Relaxed structures from a DFT study of the intrinsic stacking fault on (111) in a random zinc-blende GaAs0.75P0.25 alloy

They can include metastable forms and reference structures, such as a clean host or a free molecule. Learned potentials proposed many of the starting structures, and made any amorphous part.

The alloy (54 As, 72 Ga and 18 P atoms), relaxed in r2SCAN:
144
Lattice="11.9035 -6.8725 0 0 13.745 0 -1.9839 1.1454 19.4715" pbc="T T T"
Ga 11.855 -4.56 0.435
Ga 7.996 -4.538 0.388
Ga 9.964 -1.172 0.382
Ga 11.843 2.247 0.381
Ga 3.971 2.296 0.422
Ga 7.982 2.303 0.444
Ga 5.943 5.736 0.415
Ga 9.919 5.652 0.393
Ga 1.929 5.764 0.38
Ga 3.969 9.175 0.43
Ga 1.983 12.594 0.409
Ga 5.97 -1.133 0.484
As 9.899 -1.149 2.838
P -0.007 2.291 2.832
P 7.935 2.279 2.84
As 1.97 5.726 2.841
As 9.923 5.711 2.845
As -0.026 9.164 2.848
As 7.944 -4.562 2.85
As 2.004 -1.137 2.865
P 5.964 -1.136 2.869
As 3.98 2.282 2.866
As 5.947 5.715 2.869
As 3.973 9.183 2.893
Ga 9.969 -3.459 3.645
Ga 0.007 0.048 3.637
Ga 7.886 0.031 3.627
Ga 1.937 3.407 3.631
Ga 5.967 -3.371 3.7
Ga 4.031 -0.022 3.66
Ga 6.007 3.402 3.658
Ga 9.861 3.405 3.669
Ga -0.021 6.87 3.666
Ga 3.961 6.869 3.72
Ga 7.939 6.872 3.661
Ga 1.96 10.315 3.721
As 9.906 -3.438 6.085
As 3.99 -0.023 6.106
As 7.903 0.001 6.085
As 5.961 3.439 6.111
As 9.922 3.443 6.118
As 1.985 3.455 6.077
As 0.013 6.891 6.101
P 3.964 6.898 6.091
As 7.919 6.87 6.108
P 2 10.298 6.098
P 5.927 10.3 6.075
As 0.014 13.733 6.088
Ga 5.905 8.045 6.847
Ga 7.866 -2.321 6.867
Ga 9.904 1.139 6.908
Ga 2.001 1.152 6.898
Ga -0.009 4.59 6.909
Ga 3.975 4.649 6.879
Ga 2.033 8.048 6.865
Ga 9.922 8.012 6.908
Ga 0.063 11.418 6.923
Ga 3.969 11.395 6.861
Ga 5.942 1.155 6.995
Ga 7.933 4.58 6.991
As 3.967 -2.285 9.311
As 7.914 -2.277 9.315
As 2.005 1.135 9.34
As 9.891 1.177 9.346
As -0.002 4.584 9.346
As 4.003 4.566 9.336
As 1.991 8.034 9.315
As 5.955 7.998 9.304
As 9.926 7.985 9.344
P -0.005 11.447 9.305
P 5.955 1.174 9.375
P 7.938 4.553 9.369
Ga 5.943 -1.072 10.133
Ga 9.906 -1.127 10.146
Ga 9.92 5.648 10.095
Ga 2.004 5.726 10.143
Ga -0.003 9.217 10.109
Ga 3.987 9.167 10.147
Ga 7.929 9.162 10.131
Ga 1.932 12.565 10.11
Ga 0.011 2.281 10.156
Ga 4.007 2.261 10.196
Ga 7.886 2.31 10.184
Ga 6.012 5.702 10.167
P 5.96 5.692 12.547
As 9.896 5.691 12.545
As 1.994 -1.129 12.559
As 5.951 -1.093 12.586
As 9.894 -1.125 12.588
As 0.023 2.293 12.596
P 3.995 2.304 12.585
P 7.898 2.293 12.574
As 2.011 5.707 12.584
As 7.922 9.144 12.573
As -0.023 9.173 12.557
As 3.983 9.157 12.581
Ga 5.956 3.438 13.33
Ga 4.035 6.834 13.348
Ga 5.959 -3.403 13.39
Ga 9.913 -3.436 13.387
Ga 3.969 0.072 13.409
Ga 7.928 0.069 13.443
Ga 2.053 3.404 13.419
Ga 9.842 3.395 13.371
Ga 7.883 6.818 13.355
Ga 0.01 6.87 13.378
Ga 1.979 10.315 13.376
Ga -0.02 13.725 13.375
As 5.963 -3.391 15.832
As 9.923 -3.418 15.823
As 0.025 0.01 15.812
P 3.979 0.031 15.79
P 7.922 0.009 15.835
P 2.013 3.413 15.802
As 5.944 3.41 15.786
As 9.886 3.407 15.825
As 3.976 6.85 15.792
As 7.929 6.85 15.808
As -0.015 6.862 15.821
As 1.995 10.331 15.808
Ga 9.92 -5.724 16.622
Ga 3.965 -2.202 16.604
Ga 5.946 1.098 16.594
Ga 2.052 1.169 16.593
Ga 0.067 4.537 16.598
Ga 3.938 4.54 16.606
Ga 1.988 8.024 16.607
Ga 5.949 8.029 16.626
Ga -0.014 11.447 16.618
Ga 7.953 -2.225 16.671
Ga 9.861 1.107 16.676
Ga 7.907 4.562 16.693
As 3.981 -2.264 19.069
P 7.958 -2.268 19.068
As 2.003 1.143 19.059
As 5.974 1.141 19.066
P 9.892 1.137 19.063
As -0.015 4.584 19.061
As 3.988 4.576 19.065
P 7.928 4.552 19.081
As 1.97 8.028 19.06
As 5.967 8.024 19.073
As 9.901 8.018 19.075
As -0.032 11.432 19.069

The alloy (54 As, 72 Ga and 18 P atoms), relaxed in r2SCAN:
144
Lattice="11.9035 -6.8725 0 0 13.745 0 0 -2.2908 19.4713" pbc="T T T"
Ga 11.851 -4.556 0.376
Ga 7.999 -4.544 0.449
Ga 9.963 -1.172 0.443
Ga 5.973 -1.128 0.414
Ga 11.839 2.244 0.371
Ga 3.97 2.302 0.426
Ga 7.979 2.304 0.388
Ga 5.943 5.736 0.436
Ga 9.915 5.651 0.404
Ga 1.927 5.765 0.385
Ga 3.975 9.168 0.412
Ga 1.98 -1.146 0.46
P 7.958 -4.571 2.846
As 11.869 -4.578 2.834
P 9.919 -1.163 2.839
P 1.991 -1.149 2.848
As 11.897 2.281 2.83
As 1.958 5.743 2.85
As 5.969 -1.15 2.861
As 3.963 2.284 2.873
As 7.939 2.278 2.852
As 5.952 5.742 2.897
As 9.918 5.721 2.86
As 3.991 9.173 2.867
Ga 6.024 -3.457 3.647
Ga 9.866 -3.405 3.64
Ga 0.045 -0.026 3.625
Ga 1.989 10.351 3.637
Ga 3.931 -0.036 3.651
Ga 7.995 -0.032 3.652
Ga 11.841 -0.024 3.664
Ga 1.959 3.44 3.651
Ga 5.957 3.43 3.727
Ga 9.919 3.423 3.684
Ga 3.945 6.882 3.729
Ga 7.949 6.937 3.69
As 11.888 -6.875 6.071
As 5.978 -3.46 6.097
As 9.884 -3.435 6.092
As 3.973 0.015 6.09
As 7.947 0.004 6.108
As 9.902 3.428 6.123
As 1.996 3.456 6.091
P 5.955 3.461 6.096
As 0.001 6.881 6.115
P 3.985 6.862 6.103
P 7.911 6.865 6.069
As 1.996 10.292 6.087
Ga 9.85 -5.759 6.864
Ga 3.986 -2.29 6.898
Ga 11.889 -2.296 6.906
Ga 1.972 1.154 6.901
Ga 5.963 1.213 6.885
Ga 4.018 4.61 6.86
Ga 7.891 4.613 6.851
Ga 2.045 7.98 6.926
Ga 5.955 7.961 6.86
Ga 0.004 11.45 6.906
Ga 7.923 -2.278 6.996
Ga 9.917 1.14 6.999
As 9.896 -5.71 9.312
As 3.987 -2.3 9.341
As 11.873 -2.256 9.345
As 5.987 1.133 9.341
As 1.98 1.151 9.339
As 3.973 4.6 9.312
As 7.937 4.567 9.307
P 1.977 8.013 9.307
As 5.95 8.028 9.31
As 0.005 11.425 9.342
P 7.937 -2.259 9.376
P 9.92 1.118 9.374
Ga 11.889 -4.562 10.142
Ga 7.925 -4.506 10.133
Ga 11.902 2.214 10.096
Ga 3.986 2.292 10.141
Ga 5.968 5.734 10.146
Ga 9.914 5.729 10.131
Ga 1.98 5.782 10.108
Ga 3.915 9.13 10.112
Ga 1.993 -1.151 10.154
Ga 5.989 -1.175 10.198
Ga 9.869 -1.126 10.188
Ga 7.995 2.268 10.169
P 7.946 2.253 12.548
As 11.879 2.251 12.547
As 11.882 -4.567 12.584
As 7.936 -4.533 12.586
As 2.006 -1.144 12.595
P 5.981 -1.137 12.586
P 9.885 -1.146 12.576
As 3.996 2.269 12.583
As 1.964 5.735 12.556
As 5.967 5.719 12.581
As 9.91 5.705 12.571
As 3.98 9.176 12.56
Ga 7.941 -0.001 13.332
Ga 6.022 3.398 13.347
Ga 11.897 -6.874 13.396
Ga 5.953 -3.367 13.416
Ga 9.917 -3.372 13.435
Ga 4.038 -0.035 13.414
Ga 11.83 -0.045 13.375
Ga 1.994 3.433 13.376
Ga 9.866 3.382 13.355
Ga 3.963 6.876 13.381
Ga 7.946 6.901 13.385
Ga 1.965 10.286 13.368
As 11.902 -6.853 15.835
P 5.961 -3.406 15.798
P 9.91 -3.43 15.825
P 3.995 -0.022 15.795
As 7.926 -0.023 15.787
As 11.874 -0.031 15.83
As 1.966 3.43 15.819
As 5.962 3.419 15.791
As 9.91 3.42 15.808
As 3.977 6.895 15.814
As 7.949 6.915 15.827
As 2.007 10.319 15.804
Ga 4.026 -2.264 16.591
Ga 7.94 -2.342 16.583
Ga 2.054 1.106 16.59
Ga 5.915 1.109 16.6
Ga 3.971 4.585 16.607
Ga 7.932 4.598 16.639
Ga 1.97 8.018 16.628
Ga 5.956 8.098 16.602
Ga 0.003 11.45 16.623
Ga 9.925 -5.654 16.68
Ga 11.839 -2.334 16.683
Ga 9.895 1.131 16.684
As 7.978 -2.3 19.048
As 1.974 1.155 19.049
P 9.923 -5.694 19.081
As 3.97 -2.287 19.058
P 11.867 -2.306 19.075
As 5.963 1.148 19.057
P 9.916 1.123 19.067
As 3.954 4.584 19.06
As 7.948 4.592 19.092
As 11.886 4.57 19.076
As 1.953 8.005 19.081
As 5.979 8.031 19.064

The alloy (54 As, 72 Ga and 18 P atoms), relaxed in r2SCAN:
144
Lattice="11.9035 -6.8725 0 0 13.745 0 1.9839 1.1454 19.4712" pbc="T T T"
Ga 11.848 -4.557 0.384
Ga 7.998 -4.537 0.407
Ga 9.964 -1.178 0.449
Ga 5.973 -1.132 0.425
Ga 11.841 2.245 0.435
Ga 7.988 2.301 0.381
Ga 5.951 5.739 0.411
Ga 9.916 5.652 0.404
Ga 1.924 5.761 0.378
Ga 3.974 9.18 0.411
Ga 1.977 12.603 0.395
Ga 3.968 2.296 0.482
As 11.892 -4.566 2.847
P 9.935 -1.149 2.847
As 7.956 2.279 2.838
P 11.884 2.268 2.835
As 1.949 5.734 2.836
As 1.99 12.602 2.846
As 5.972 -1.132 2.876
P 3.97 2.288 2.864
As 5.948 5.72 2.863
As 9.919 5.698 2.862
As 3.957 9.178 2.867
As 7.949 9.186 2.879
Ga 8.009 -0.023 3.645
Ga 11.842 0.026 3.636
Ga 2.022 3.415 3.628
Ga 5.921 3.399 3.641
Ga 1.917 10.283 3.646
Ga 9.93 -3.372 3.71
Ga 3.978 0.047 3.659
Ga 9.97 3.393 3.668
Ga 3.946 6.872 3.655
Ga 7.941 6.87 3.715
Ga 11.9 6.87 3.661
Ga 5.943 10.32 3.731
P 9.894 -3.443 6.082
As 3.984 -0.014 6.103
As 7.964 -0.022 6.096
As 11.865 0 6.09
As 1.967 3.435 6.073
As 9.928 3.437 6.118
As 5.961 3.451 6.084
As 3.981 6.89 6.093
P 7.938 6.901 6.088
As 11.884 6.869 6.108
As 1.982 10.316 6.102
P 5.975 10.299 6.105
Ga 7.939 -2.345 6.867
Ga 11.834 -2.322 6.869
Ga 1.983 1.14 6.906
Ga 5.976 1.149 6.902
Ga 3.957 4.587 6.899
Ga 7.945 4.653 6.883
Ga 1.967 8.013 6.9
Ga 6.002 8.046 6.86
Ga 9.874 8.047 6.853
Ga 4.029 11.412 6.921
Ga 9.907 1.155 7.001
Ga 11.901 4.579 6.99
As 7.933 -2.283 9.315
As 11.878 -2.277 9.316
As 1.985 1.113 9.341
As 5.972 1.135 9.344
As 3.962 4.583 9.338
As 7.967 4.568 9.34
As 1.951 8.05 9.34
As 5.956 8.033 9.311
As 9.919 7.999 9.308
P 3.959 11.444 9.304
P 9.919 1.174 9.379
P 11.902 4.553 9.368
Ga 11.896 -4.582 10.133
Ga 5.896 -1.181 10.111
Ga 9.909 -1.072 10.138
Ga 1.969 5.746 10.14
Ga 5.966 5.727 10.142
Ga 3.962 9.214 10.106
Ga 7.951 9.167 10.147
Ga 1.982 12.52 10.094
Ga 3.975 2.281 10.153
Ga 7.973 2.262 10.2
Ga 11.851 2.311 10.184
Ga 9.978 5.701 10.168
P 9.931 5.69 12.547
As 1.964 12.562 12.545
As 11.897 -4.601 12.573
As 5.965 -1.129 12.559
As 9.924 -1.092 12.59
As 3.992 2.293 12.594
P 7.967 2.305 12.587
P 11.869 2.295 12.574
As 1.965 5.747 12.583
As 5.98 5.71 12.584
As 3.949 9.171 12.555
As 7.953 9.157 12.582
Ga 9.927 3.439 13.338
Ga 8.006 6.834 13.349
Ga 9.932 -3.404 13.386
Ga 3.951 -0.021 13.375
Ga 7.938 0.073 13.413
Ga 11.905 0.069 13.436
Ga 1.981 3.439 13.392
Ga 6.022 3.405 13.411
Ga 11.852 6.817 13.351
Ga 3.977 6.871 13.384
Ga 1.911 10.265 13.369
Ga 5.947 10.315 13.377
As 9.933 -3.393 15.826
As 3.991 0.008 15.813
P 7.945 0.033 15.793
P 11.897 0.01 15.826
P 5.978 3.415 15.791
As 9.912 3.413 15.796
As 1.986 3.459 15.83
As 7.943 6.85 15.794
As 11.893 6.849 15.802
As 3.947 6.864 15.829
As 1.952 10.274 15.823
As 5.957 10.33 15.809
Ga 7.934 -2.207 16.592
Ga 1.979 1.146 16.611
Ga 9.924 1.091 16.586
Ga 6.015 1.179 16.591
Ga 4.042 4.537 16.6
Ga 7.895 4.539 16.609
Ga 5.954 8.023 16.608
Ga 9.918 8.031 16.627
Ga 3.947 11.445 16.625
Ga 11.914 -2.216 16.672
Ga 11.886 4.564 16.692
Ga 1.919 7.981 16.695
As 7.957 -2.272 19.051
P 11.914 -2.255 19.072
As 1.955 1.141 19.06
As 9.962 1.13 19.052
As 5.964 1.159 19.058
As 3.965 4.582 19.063
As 7.94 4.575 19.069
P 11.913 4.557 19.079
P 1.945 8.011 19.091
As 5.937 8.026 19.059
As 9.939 8.029 19.076
As 3.926 11.431 19.079

The alloy (54 As, 72 Ga and 18 P atoms), relaxed in r2SCAN:
144
Lattice="11.9035 -6.8725 0 0 13.745 0 0 -2.2908 19.4712" pbc="T T T"
Ga 9.916 -5.644 0.369
Ga 3.961 -2.295 0.386
Ga 7.991 -2.299 0.434
Ga 11.85 -2.255 0.353
Ga 1.978 1.146 0.446
Ga 5.971 1.139 0.401
Ga 9.963 1.164 0.414
Ga 3.978 4.576 0.414
Ga 7.989 4.551 0.386
Ga 11.843 4.555 0.379
Ga 1.926 7.97 0.366
Ga 5.945 8.017 0.406
As 9.916 -5.695 2.831
As 3.979 -2.272 2.836
P 7.954 -2.269 2.823
As 11.874 -2.282 2.817
P 1.982 1.146 2.831
P 9.92 1.129 2.815
As 7.95 4.56 2.85
As 11.893 4.572 2.833
As 1.965 8 2.83
As 5.97 1.136 2.854
As 3.969 4.571 2.869
As 5.956 8.032 2.868
Ga 6.018 -3.378 3.64
Ga 9.861 -3.394 3.649
Ga 0.034 0.031 3.617
Ga 3.925 0.038 3.635
Ga 7.995 -0.029 3.62
Ga 1.959 3.388 3.623
Ga 1.995 10.299 3.645
Ga 11.85 0.026 3.65
Ga 5.963 3.426 3.714
Ga 9.924 3.355 3.652
Ga 3.954 6.876 3.72
Ga 7.951 6.862 3.698
As 11.884 -6.871 6.074
As 5.978 -3.444 6.099
As 9.879 -3.437 6.107
As 3.969 0.032 6.09
As 7.947 0.007 6.096
As 1.993 3.448 6.079
As 9.901 3.412 6.108
P 5.955 3.461 6.098
P 7.911 6.846 6.085
As 0.005 6.887 6.115
P 3.986 6.863 6.107
As 2.005 10.282 6.102
Ga 9.846 -5.764 6.876
Ga 3.987 -2.278 6.901
Ga 11.889 -2.296 6.901
Ga 1.966 1.156 6.914
Ga 5.964 1.215 6.89
Ga 4.015 4.606 6.857
Ga 7.893 4.597 6.864
Ga 2.048 7.975 6.943
Ga 5.957 7.964 6.855
Ga 0.002 11.442 6.893
Ga 7.922 -2.269 7.002
Ga 9.917 1.134 7.003
As 9.894 -5.714 9.323
As 3.986 -2.298 9.345
As 11.877 -2.257 9.342
As 1.977 1.149 9.349
As 5.989 1.13 9.346
As 3.971 4.595 9.309
As 7.941 4.558 9.317
P 1.979 8.007 9.32
As 5.951 8.029 9.307
As 0.002 11.422 9.333
P 7.936 -2.257 9.38
P 9.92 1.114 9.376
Ga 11.887 -4.56 10.146
Ga 7.923 -4.505 10.136
Ga 11.902 2.214 10.095
Ga 3.985 2.291 10.143
Ga 5.968 5.732 10.14
Ga 9.916 5.725 10.138
Ga 1.982 5.777 10.117
Ga 3.917 9.131 10.115
Ga 1.989 -1.155 10.155
Ga 5.989 -1.175 10.205
Ga 9.87 -1.128 10.187
Ga 7.997 2.263 10.179
As 11.881 2.257 12.546
As 11.88 -4.56 12.589
As 7.935 -4.526 12.589
As 2.004 -1.141 12.596
P 5.98 -1.131 12.592
P 9.885 -1.142 12.575
As 3.994 2.274 12.585
P 7.948 2.255 12.556
As 1.965 5.736 12.565
As 5.967 5.722 12.575
As 9.912 5.706 12.579
As 3.981 9.181 12.565
Ga 7.943 0.001 13.339
Ga 6.021 3.4 13.347
Ga 11.898 -6.868 13.398
Ga 5.953 -3.363 13.421
Ga 9.915 -3.366 13.439
Ga 4.035 -0.03 13.413
Ga 11.828 -0.041 13.371
Ga 1.993 3.434 13.387
Ga 9.869 3.382 13.364
Ga 3.966 6.878 13.383
Ga 7.944 6.904 13.383
Ga 1.965 10.29 13.374
P 5.96 -3.407 15.804
P 9.909 -3.425 15.828
As -0.001 0.023 15.837
P 3.993 -0.023 15.794
As 7.931 -0.028 15.795
As 11.87 -0.031 15.824
As 1.964 3.423 15.832
As 5.961 3.412 15.79
As 9.915 3.412 15.819
As 3.98 6.888 15.817
As 7.946 6.911 15.824
As 2.005 10.317 15.811
Ga 4.025 -2.261 16.587
Ga 7.938 -2.343 16.591
Ga 2.055 1.099 16.603
Ga 5.917 1.101 16.595
Ga 3.972 4.578 16.607
Ga 7.933 4.593 16.623
Ga 1.968 8.009 16.612
Ga 5.955 8.098 16.602
Ga 0.003 11.46 16.623
Ga 9.921 -5.653 16.664
Ga 11.841 -2.325 16.678
Ga 9.898 1.124 16.695
P 9.918 -5.688 19.047
As 3.97 -2.28 19.04
As 7.972 -2.296 19.048
As 5.967 1.14 19.039
As 3.958 4.576 19.048
As 1.953 7.999 19.049
P 11.87 -2.293 19.056
As 1.974 1.149 19.055
P 9.92 1.117 19.072
As 7.949 4.584 19.059
As 11.887 4.587 19.065
As 5.978 8.035 19.053

The alloy (54 As, 72 Ga and 18 P atoms), relaxed in r2SCAN:
144
Lattice="11.9035 -6.8725 0 0 13.745 0 1.9839 1.1454 19.4714" pbc="T T T"
Ga 9.92 -5.642 0.379
Ga 11.845 -2.259 0.359
Ga 5.97 1.131 0.391
Ga 9.96 1.167 0.41
Ga 3.971 4.571 0.388
Ga 7.995 4.555 0.377
Ga 11.843 4.556 0.375
Ga 1.917 7.975 0.361
Ga 5.951 8.024 0.403
Ga 3.964 11.444 0.395
Ga 7.99 -2.307 0.463
Ga 1.979 1.141 0.452
As 11.868 -2.289 2.824
P 1.984 1.138 2.84
As 5.967 1.125 2.839
P 9.917 1.138 2.81
As 3.959 4.563 2.834
As 7.962 4.569 2.838
As 11.893 4.574 2.829
As 1.95 8.012 2.821
As 9.924 8.051 2.845
As 3.983 11.464 2.849
P 7.953 -2.282 2.862
As 5.967 8.043 2.863
Ga 3.929 0.028 3.644
Ga 7.997 -0.022 3.615
Ga 11.839 0.024 3.641
Ga 1.959 3.384 3.62
Ga 5.965 3.429 3.647
Ga 3.953 6.875 3.647
Ga 11.942 6.893 3.634
Ga 9.869 -3.404 3.701
Ga 9.929 3.364 3.657
Ga 7.954 6.866 3.701
Ga 1.988 10.311 3.656
Ga 6.007 10.361 3.701
P 9.882 -3.451 6.087
As 3.978 -0.014 6.102
As 7.961 -0.021 6.084
As 11.862 -0.002 6.103
As 1.952 3.429 6.076
As 9.92 3.433 6.119
As 5.965 3.461 6.098
As 3.983 6.895 6.094
P 7.942 6.895 6.089
As 11.889 6.869 6.096
As 2.002 10.319 6.117
P 5.985 10.309 6.094
Ga 7.94 -2.34 6.875
Ga 11.823 -2.327 6.877
Ga 1.981 1.138 6.917
Ga 5.974 1.151 6.897
Ga 3.95 4.589 6.895
Ga 7.948 4.655 6.903
Ga 1.969 8.012 6.907
Ga 9.876 8.041 6.856
Ga 6.01 8.053 6.854
Ga 4.042 11.417 6.935
Ga 9.901 1.153 7.005
Ga 11.905 4.577 6.978
As 7.934 -2.278 9.321
As 11.876 -2.278 9.324
As 1.986 1.113 9.349
As 5.972 1.135 9.342
As 3.961 4.585 9.335
As 5.959 8.037 9.307
As 9.925 7.996 9.312
As 1.956 8.051 9.346
P 3.968 11.446 9.315
P 9.918 1.174 9.382
As 7.972 4.571 9.355
P 11.904 4.554 9.36
Ga 11.896 -4.583 10.14
Ga 5.9 -1.177 10.122
Ga 9.908 -1.07 10.144
Ga 1.969 5.745 10.144
Ga 5.965 5.73 10.141
Ga 3.967 9.215 10.113
Ga 7.954 9.168 10.145
Ga 1.983 12.518 10.093
Ga 3.977 2.284 10.153
Ga 7.972 2.261 10.204
Ga 11.852 2.312 10.181
Ga 9.985 5.701 10.177
As 1.959 12.56 12.544
As 11.891 -4.605 12.58
As 5.962 -1.13 12.57
As 9.917 -1.094 12.595
As 3.987 2.294 12.595
P 7.962 2.302 12.592
P 11.867 2.292 12.57
As 1.96 5.745 12.587
As 5.975 5.708 12.583
P 9.932 5.688 12.555
As 3.948 9.169 12.562
As 7.95 9.155 12.58
Ga 9.926 3.434 13.337
Ga 8.004 6.832 13.347
Ga 9.927 -3.406 13.388
Ga 3.945 -0.019 13.372
Ga 7.936 0.073 13.423
Ga 11.899 0.069 13.437
Ga 1.975 3.437 13.396
Ga 6.018 3.404 13.414
Ga 11.853 6.816 13.363
Ga 3.975 6.868 13.387
Ga 1.908 10.264 13.369
Ga 5.949 10.312 13.385
As 9.931 -3.393 15.828
As 3.987 0.013 15.808
P 7.946 0.034 15.806
P 11.895 0.012 15.827
P 5.978 3.416 15.795
As 9.918 3.408 15.794
As 1.98 3.462 15.836
As 3.95 6.862 15.833
As 7.947 6.851 15.791
As 11.902 6.852 15.817
As 1.954 10.279 15.823
As 5.967 10.329 15.819
Ga 7.941 -2.205 16.604
Ga 9.925 1.092 16.595
Ga 1.987 1.155 16.625
Ga 6.007 1.176 16.587
Ga 4.036 4.535 16.599
Ga 7.904 4.538 16.592
Ga 5.958 8.019 16.608
Ga 9.919 8.032 16.623
Ga 3.954 11.45 16.61
Ga 11.904 -2.214 16.669
Ga 11.885 4.562 16.689
Ga 1.922 7.983 16.678
As 5.95 1.149 19.04
As 3.949 4.578 19.05
As 7.955 4.574 19.034
As 5.941 8.017 19.049
As 3.938 11.438 19.046
As 7.965 -2.27 19.056
P 11.898 -2.252 19.055
As 9.957 1.129 19.055
As 1.967 1.151 19.068
P 11.906 4.554 19.064
P 1.946 8.012 19.056
As 9.937 8.025 19.059

The alloy (54 As, 72 Ga and 18 P atoms), relaxed in r2SCAN:
144
Lattice="11.9035 -6.8725 0 0 13.745 0 -1.9839 1.1454 19.4716" pbc="T T T"
Ga 11.853 -2.256 0.345
Ga 9.925 -5.645 0.361
Ga 5.968 1.134 0.384
Ga 9.959 1.166 0.419
Ga 7.994 4.547 0.364
Ga 3.976 4.578 0.405
Ga 11.848 4.553 0.386
Ga 1.926 7.978 0.376
Ga 5.943 8.022 0.404
Ga 3.959 11.444 0.407
Ga 7.983 -2.304 0.45
Ga 1.981 1.145 0.451
As 9.93 -5.701 2.819
P 7.941 -2.278 2.844
P 1.987 1.145 2.839
As 5.964 1.131 2.831
P 9.913 1.136 2.821
As -0.024 4.586 2.804
As 7.957 4.555 2.82
As 1.966 8.015 2.842
As -0.004 11.444 2.845
As 3.973 -2.28 2.865
As 3.968 4.572 2.858
As 5.954 8.036 2.864
Ga 9.869 -3.401 3.633
Ga 0.044 0.027 3.631
Ga 3.933 0.039 3.645
Ga 7.978 -0.023 3.614
Ga 1.964 3.39 3.625
Ga -0.056 6.893 3.629
Ga 7.956 6.855 3.647
Ga 6.005 -3.391 3.691
Ga 5.969 3.424 3.665
Ga 9.922 3.372 3.659
Ga 3.957 6.873 3.714
Ga 1.985 10.306 3.709
As 9.887 -3.431 6.085
As 3.972 -0.01 6.102
As 7.916 -0.01 6.086
As 5.953 3.45 6.123
As 9.935 3.432 6.121
As 1.986 3.453 6.084
As 0.007 6.894 6.083
P 3.966 6.901 6.097
As 7.92 6.861 6.104
P 2.007 10.296 6.099
P 5.934 10.298 6.081
As 0.023 13.725 6.094
Ga 7.862 -2.321 6.895
Ga 9.907 1.132 6.924
Ga 1.995 1.157 6.924
Ga -0.018 4.593 6.894
Ga 3.969 4.655 6.898
Ga 2.03 8.047 6.862
Ga 5.909 8.044 6.855
Ga 9.923 8.01 6.896
Ga 0.071 11.411 6.934
Ga 3.972 11.4 6.854
Ga 5.941 1.155 6.977
Ga 7.941 4.574 6.988
As 3.967 -2.28 9.306
As 7.908 -2.275 9.336
As -0.006 4.587 9.335
As 1.987 8.033 9.312
As 5.955 7.998 9.311
As 9.923 7.987 9.335
P -0.003 11.446 9.314
As 1.999 1.139 9.36
P 5.954 1.173 9.363
As 9.892 1.176 9.358
As 3.999 4.57 9.351
P 7.939 4.552 9.366
Ga 5.937 -1.067 10.14
Ga 9.92 5.65 10.093
Ga 1.996 5.728 10.147
Ga -0.001 9.216 10.117
Ga 3.984 9.169 10.141
Ga 7.931 9.159 10.138
Ga 1.934 12.564 10.118
Ga 9.907 -1.129 10.152
Ga 0.003 2.287 10.158
Ga 4.01 2.26 10.199
Ga 7.883 2.309 10.182
Ga 6.015 5.7 10.172
As 9.898 5.689 12.544
As 2 -1.132 12.567
As 5.952 -1.092 12.592
As 9.9 -1.129 12.593
As 0.019 2.294 12.598
P 4.001 2.301 12.588
P 7.901 2.292 12.572
As 2.01 5.707 12.587
P 5.967 5.688 12.552
As 7.929 9.139 12.579
As -0.016 9.169 12.565
As 3.984 9.155 12.576
Ga 5.961 3.435 13.338
Ga 4.038 6.834 13.344
Ga 5.961 -3.406 13.384
Ga 9.913 -3.436 13.403
Ga 3.97 0.073 13.423
Ga 7.934 0.07 13.438
Ga 2.053 3.401 13.411
Ga 9.846 3.393 13.368
Ga 7.886 6.816 13.363
Ga 0.01 6.869 13.391
Ga 1.984 10.312 13.386
Ga -0.018 13.724 13.37
As 5.958 -3.392 15.825
As 9.914 -3.411 15.842
As 0.018 0.01 15.807
P 3.975 0.034 15.805
P 7.925 0.015 15.828
P 2.007 3.413 15.791
As 5.946 3.411 15.795
As 9.887 3.408 15.822
As -0.023 6.862 15.836
As 3.974 6.852 15.788
As 7.929 6.852 15.818
As 1.994 10.328 15.82
Ga 9.923 -5.721 16.623
Ga 3.968 -2.206 16.604
Ga 5.955 1.094 16.592
Ga 2.037 1.174 16.588
Ga 0.071 4.535 16.6
Ga 3.93 4.54 16.589
Ga 1.986 8.017 16.608
Ga 5.946 8.033 16.622
Ga -0.017 11.449 16.613
Ga 7.932 -2.212 16.667
Ga 9.856 1.116 16.683
Ga 7.917 4.563 16.691
As 1.982 1.147 19.042
As 3.982 4.575 19.03
As 1.971 8.015 19.049
As 3.99 -2.271 19.057
P 7.93 -2.25 19.05
As 5.99 1.134 19.05
P 9.887 1.146 19.063
As -0.009 4.582 19.05
P 7.944 4.552 19.067
As 5.965 8.024 19.057
As 9.91 8.018 19.065
As -0.029 11.437 19.052
